Relaxed structures: Fd-3m YRh2(110) on F-43m ZnS(110)

1 cell of YRh2(110) on 2 of ZnS(110), with [1-10] along [001]; the film is strained by +1.5% and +1.5% in the plane and −1.4% along its normal. The learned potential PET-MAD placed the film on the substrate, for up to three pairs of terminations. DFT then relaxed up to 6 Å on each side of the interface, with the rest of the substrate held and the rest of the film rigid, and the same atoms of each slab alone.

The interface (20 Rh, 20 S, 10 Y and 20 Zn atoms), relaxed in r2SCAN+rVV10:
70
Lattice="0 5.3705 0 -7.595 0 0 0 0 44.8" pbc="T T F"
S -3.799 4.121 7.107
S -0.002 4.121 7.107
Zn -5.699 3.067 7.672
Zn -1.902 3.067 7.672
Zn -7.593 5.366 9.047
Zn -3.796 5.366 9.047
S -5.695 1.343 9.148
S -1.898 1.343 9.148
S -7.594 4.047 11.005
S -3.796 4.047 11.005
Zn -5.695 2.696 11.055
Zn -1.898 2.696 11.055
Zn -3.798 0 12.925
Zn 0 0 12.925
S -5.696 1.343 12.925
S -1.899 1.343 12.925
Zn -5.696 2.685 14.824
Zn -1.899 2.685 14.824
S -3.798 4.028 14.824
S 0 4.028 14.824
Zn -3.798 0 16.723
Zn 0 0 16.723
S -5.696 1.343 16.723
S -1.899 1.343 16.723
Zn -5.696 2.685 18.622
Zn -1.899 2.685 18.622
S -3.798 4.028 18.622
S 0 4.028 18.622
S -5.685 1.317 20.484
S -1.916 1.302 20.46
Zn -3.806 5.328 20.563
Zn -0.003 5.37 20.559
Zn -1.897 2.723 22.244
Zn -5.689 2.746 22.285
S -7.578 4.026 22.487
S -3.764 4.07 22.533
S -1.516 1.24 24.042
S -5.592 1.373 24.143
Zn -3.623 0.225 24.519
Zn -0.732 3.422 24.774
Y -7.244 0.597 26.078
Y -4.997 3.145 26.122
Rh -2.345 1.824 26.252
Rh -2.401 4.505 26.44
Rh -0.26 3.273 27.265
Rh -4.294 0.619 27.45
Rh -6.144 4.626 28.719
Y -1.421 0.64 28.782
Rh -6.148 1.947 28.757
Y -3.291 3.309 28.829
Rh -4.251 0.615 30.015
Rh -0.488 3.296 29.96
Y -7.102 0.62 31.344
Rh -2.369 1.962 31.343
Y -5.229 3.306 31.344
Rh -2.367 4.648 31.343
Rh -4.266 0.622 32.645
Rh -0.469 3.304 32.646
Y -1.415 0.62 34.002
Rh -6.163 1.96 33.996
Y -3.322 3.305 34.002
Rh -6.164 4.646 33.996
Rh -4.3 0.615 35.242
Rh -0.433 3.303 35.236
Rh -2.364 1.957 36.5
Rh -2.368 4.643 36.499
Y -7.234 0.616 36.811
Y -5.094 3.302 36.812
Rh -4.432 0.619 37.719
Rh -0.282 3.3 37.712

The strained slab of Fd-3m YRh2(110) alone (20 Rh and 10 Y atoms), relaxed in r2SCAN+rVV10:
30
Lattice="0 5.3705 0 -7.595 0 0 0 0 25.6" pbc="T T F"
Y -7.255 0.622 7.054
Y -5.053 3.307 7.054
Rh -2.357 1.966 7.186
Rh -2.355 4.651 7.186
Rh -4.336 0.622 8.159
Rh -0.377 3.307 8.159
Rh -6.154 1.964 9.525
Rh -6.153 4.649 9.525
Y -1.458 0.622 9.608
Y -3.254 3.307 9.609
Rh -4.245 0.622 10.793
Rh -0.468 3.307 10.792
Y -7.09 0.623 12.143
Rh -2.357 1.965 12.143
Y -5.218 3.309 12.144
Rh -2.355 4.651 12.143
Rh -4.255 0.625 13.445
Rh -0.457 3.307 13.445
Y -1.403 0.624 14.802
Rh -6.152 1.963 14.795
Y -3.31 3.308 14.801
Rh -6.152 4.649 14.796
Rh -4.289 0.618 16.041
Rh -0.421 3.306 16.035
Rh -2.352 1.96 17.299
Rh -2.357 4.646 17.299
Y -7.222 0.62 17.61
Y -5.082 3.305 17.612
Rh -4.421 0.622 18.518
Rh -0.27 3.303 18.512

The interface (20 Rh, 20 S, 10 Y and 20 Zn atoms), relaxed in r2SCAN+rVV10:
70
Lattice="0 5.3705 0 -7.595 0 0 0 0 44.8" pbc="T T F"
S -3.799 4.121 7.046
S -0.002 4.121 7.046
Zn -5.699 3.067 7.612
Zn -1.902 3.067 7.612
Zn -7.593 5.366 8.987
Zn -3.796 5.366 8.987
S -5.695 1.343 9.088
S -1.898 1.343 9.088
S -7.594 4.047 10.945
S -3.796 4.047 10.945
Zn -5.695 2.696 10.995
Zn -1.898 2.696 10.995
Zn -3.798 0 12.865
Zn 0 0 12.865
S -5.696 1.343 12.865
S -1.899 1.343 12.865
Zn -5.696 2.685 14.764
Zn -1.899 2.685 14.764
S -3.798 4.028 14.764
S 0 4.028 14.764
Zn -3.798 0 16.663
Zn 0 0 16.663
S -5.696 1.343 16.663
S -1.899 1.343 16.663
Zn -5.696 2.685 18.561
Zn -1.899 2.685 18.561
S -3.798 4.028 18.561
S 0 4.028 18.561
Zn -3.763 0.021 20.441
S -5.708 1.281 20.396
S -1.881 1.354 20.465
Zn -0.025 5.332 20.511
Zn -5.744 2.708 22.173
S -3.808 3.958 22.285
Zn -1.841 2.681 22.392
S -7.583 4.05 22.469
S -1.847 1.091 24.131
S -5.87 1.421 24.096
Zn -4.227 5.062 24.277
Zn -7.132 4.969 24.765
Rh -3.103 2.824 25.104
Y -0.206 2.38 26.055
Rh -4.98 1.315 26.357
Rh -5.137 3.945 26.433
Y -2.264 5.155 26.447
Rh -7.12 5.239 27.483
Rh -3.179 2.567 27.684
Y -6.1 2.538 28.869
Rh -1.288 3.883 28.942
Y -4.25 5.244 28.911
Rh -1.345 1.226 28.952
Rh -3.268 2.578 30.192
Rh -6.994 5.273 30.174
Rh -5.122 1.231 31.505
Y -0.388 2.575 31.506
Rh -5.12 3.917 31.505
Y -2.26 5.259 31.506
Rh -3.194 2.57 32.763
Rh -7.016 5.256 32.881
Y -6.077 2.57 34.079
Y -4.19 5.256 34.079
Rh -1.346 1.211 34.154
Rh -1.346 3.926 34.153
Rh -3.259 2.568 35.311
Rh -7.108 5.25 35.559
Rh -5.133 1.229 36.536
Rh -5.131 3.907 36.539
Y -0.377 2.567 36.69
Y -2.516 5.252 36.857
Rh -2.976 2.568 37.8

The strained slab of Fd-3m YRh2(110) alone (20 Rh and 10 Y atoms), relaxed in r2SCAN+rVV10:
30
Lattice="0 5.3705 0 -7.595 0 0 0 0 25.92" pbc="T T F"
Rh -2.955 2.535 6.637
Y -2.49 5.22 7.598
Y -0.354 2.534 7.77
Rh -5.084 1.202 7.943
Rh -5.085 3.868 7.943
Rh -7.062 5.22 8.98
Rh -3.192 2.535 9.15
Rh -1.309 1.188 10.357
Y -6.05 2.536 10.355
Rh -1.309 3.884 10.356
Y -4.171 5.221 10.371
Rh -3.219 2.536 11.671
Rh -7.001 5.221 11.652
Rh -5.098 1.193 12.967
Y -0.363 2.538 12.968
Rh -5.096 3.879 12.967
Y -2.236 5.222 12.968
Rh -3.17 2.533 14.225
Rh -6.992 5.218 14.343
Y -6.053 2.532 15.541
Y -4.166 5.219 15.541
Rh -1.322 1.174 15.616
Rh -1.322 3.889 15.615
Rh -3.235 2.53 16.773
Rh -7.084 5.213 17.021
Rh -5.109 1.192 17.999
Rh -5.106 3.869 18.001
Y -0.353 2.53 18.152
Y -2.491 5.214 18.32
Rh -2.952 2.53 19.262

The interface (20 Rh, 20 S, 10 Y and 20 Zn atoms), relaxed in r2SCAN+rVV10:
70
Lattice="0 5.3705 0 -7.595 0 0 0 0 44.8" pbc="T T F"
S -3.799 4.121 7.235
S -0.002 4.121 7.235
Zn -5.699 3.067 7.8
Zn -1.902 3.067 7.8
Zn -7.593 5.366 9.175
Zn -3.796 5.366 9.175
S -5.695 1.343 9.276
S -1.898 1.343 9.276
S -7.594 4.047 11.133
S -3.796 4.047 11.133
Zn -5.695 2.696 11.183
Zn -1.898 2.696 11.183
Zn -3.798 0 13.053
Zn 0 0 13.053
S -5.696 1.343 13.053
S -1.899 1.343 13.053
Zn -5.696 2.685 14.952
Zn -1.899 2.685 14.952
S -3.798 4.028 14.952
S 0 4.028 14.952
Zn -3.798 0 16.851
Zn 0 0 16.851
S -5.696 1.343 16.851
S -1.899 1.343 16.851
Zn -5.696 2.685 18.75
Zn -1.899 2.685 18.75
S -3.798 4.028 18.75
S 0 4.028 18.75
Zn -3.822 0.036 20.616
S -1.879 1.307 20.615
S -5.722 1.347 20.653
Zn -7.576 5.325 20.701
Zn -1.871 2.722 22.418
S -3.827 3.981 22.429
Zn -5.734 2.648 22.581
S -7.59 4.051 22.671
Zn -3.756 5.196 24.346
S -2.119 1.631 24.423
S -5.671 1.241 24.486
Zn -7.392 4.967 24.91
Rh -2.006 0.129 26.143
Rh -5.874 2.945 26.067
Y -2.831 2.929 26.723
Y -4.98 0.235 27.146
Rh -0.093 4.28 27.426
Rh -0.115 1.591 27.451
Rh -5.78 2.94 28.644
Rh -2.078 0.251 28.665
Y -1.187 2.922 29.823
Y -6.807 0.256 29.902
Rh -3.964 1.579 29.906
Rh -3.967 4.276 29.911
Rh -2.067 0.235 31.221
Rh -5.864 2.923 31.22
Y -4.902 0.236 32.527
Rh -0.169 1.577 32.527
Y -3.03 2.922 32.528
Rh -0.167 4.264 32.527
Rh -2.065 0.232 33.891
Rh -5.865 2.918 33.891
Y -6.855 0.234 35.039
Y -1.075 2.918 35.038
Rh -3.964 1.572 35.15
Rh -3.964 4.257 35.151
Rh -2.135 0.228 36.533
Rh -5.792 2.914 36.532
Rh -0.168 1.574 37.489
Rh -0.161 4.261 37.49
Y -5.037 0.232 37.589
Y -2.89 2.919 37.59

The strained slab of Fd-3m YRh2(110) alone (20 Rh and 10 Y atoms), relaxed in r2SCAN+rVV10:
30
Lattice="0 5.3705 0 -7.595 0 0 0 0 25.6" pbc="T T F"
Rh -2.195 0.214 7.053
Rh -5.722 2.899 7.052
Y -5 0.214 8.008
Y -2.923 2.9 8.011
Rh -0.162 1.558 8.319
Rh -0.163 4.242 8.319
Rh -2.099 0.216 9.57
Rh -5.819 2.9 9.569
Y -6.811 0.217 10.775
Rh -3.959 1.559 10.845
Y -1.108 2.902 10.775
Rh -3.96 4.244 10.844
Rh -2.061 0.215 12.147
Rh -5.858 2.903 12.147
Y -4.896 0.216 13.454
Rh -0.163 1.558 13.453
Y -3.024 2.902 13.454
Rh -0.161 4.244 13.453
Rh -2.059 0.212 14.817
Rh -5.859 2.899 14.817
Y -6.849 0.215 15.966
Y -1.068 2.899 15.965
Rh -3.958 1.553 16.077
Rh -3.957 4.237 16.077
Rh -2.129 0.208 17.459
Rh -5.785 2.895 17.458
Rh -0.162 1.554 18.416
Rh -0.155 4.241 18.416
Y -5.031 0.212 18.515
Y -2.884 2.899 18.517
